Relaxed structures: P21/c Ba2TiO4(10-1) on Fd-3m Si(110)

1 cell of Ba2TiO4(10-1) on 4 of Si(110), with [010] along [1-10]; the film is strained by +3.5% and +0.4% in the plane and −1.5% along its normal. The learned potential PET-MAD placed the film on the substrate, for up to three pairs of terminations. DFT then relaxed up to 6 Å on each side of the interface, with the rest of the substrate held and the rest of the film rigid, and the same atoms of each slab alone.

The strained slab of P21/c Ba2TiO4(10-1) alone (24 Ba, 48 O and 12 Ti atoms), relaxed in r2SCAN+rVV10:
84
Lattice="7.6806 0 0 0 10.862 0 0 0 30.72" pbc="T T F"
O 4.774 5.248 6.645
O 0.869 7.402 6.702
Ba 3.513 7.458 7.129
O 1.976 4.118 7.35
Ba 7.347 5.24 7.585
O 5.79 8.459 7.706
Ti 3.717 4.403 7.833
Ti 7.626 8.506 7.795
O 0.414 10.261 7.885
Ba 1.871 1.595 8.102
Ba 5.682 0.427 8.245
O 4.341 2.786 8.4
O 3.753 5.651 9.196
O 0.317 7.786 9.431
O 3.317 10.841 9.403
O 7.408 1.917 9.476
O 7.162 4.785 10.378
O 5.779 10.071 10.641
Ba 5.652 7.229 10.655
Ti 0.128 3.116 10.785
Ba 0.698 10.06 10.759
O 1.915 3.17 10.964
Ba 4.475 3.219 10.996
Ba 1.845 6.184 10.998
Ti 4.012 10.263 10.964
O 3.234 8.651 11.362
O 3.633 0.603 12.28
O 7.044 2.618 12.37
O 4.329 5.58 12.357
O 0.043 7.583 12.452
O 0.438 10.35 13.426
Ba 1.862 2.03 13.731
O 1.737 4.932 13.652
Ba 6.884 4.984 13.754
Ti 7.353 8.732 13.808
Ti 3.516 5.083 13.914
Ba 5.703 0.924 13.992
Ba 3.039 8.838 13.966
O 5.576 8.893 14.076
O 4.274 3.46 14.29
O 3.894 6.217 15.279
O 3.193 0.334 15.356
O 0.482 8.236 15.366
O 7.485 2.333 15.454
O 7.084 5.102 16.422
O 5.786 10.549 16.649
Ba 5.663 7.65 16.729
Ti 0.173 3.487 16.806
Ba 0.642 10.603 16.751
Ti 4.008 10.703 16.913
Ba 4.486 3.596 16.965
Ba 1.825 6.544 16.989
O 1.95 3.651 17.074
O 3.251 9.082 17.293
O 3.633 0.979 18.276
O 7.044 2.994 18.366
O 4.329 5.955 18.353
O 0.043 7.959 18.448
O 0.426 10.775 19.353
Ba 1.839 2.38 19.732
O 1.761 5.381 19.721
Ba 6.891 5.363 19.728
Ti 7.343 9.165 19.763
Ti 3.542 5.456 19.935
Ba 2.983 9.342 19.965
Ba 5.723 1.344 20.095
O 5.577 9.354 20.099
O 4.197 3.795 20.362
O 3.368 0.751 21.259
O 3.925 6.645 21.259
O 0.378 8.593 21.317
O 7.646 2.921 21.552
O 7.036 5.8 22.313
Ba 5.679 8.129 22.474
Ba 1.811 7.014 22.686
Ti 3.74 0.077 22.913
Ti 7.651 4.188 22.903
O 3.285 9.178 22.86
O 5.578 0.142 23.001
Ba 3.998 3.383 23.172
O 1.697 4.494 23.421
Ba 0.15 1.139 23.644
O 2.815 1.201 23.983
O 6.57 3.356 24.078
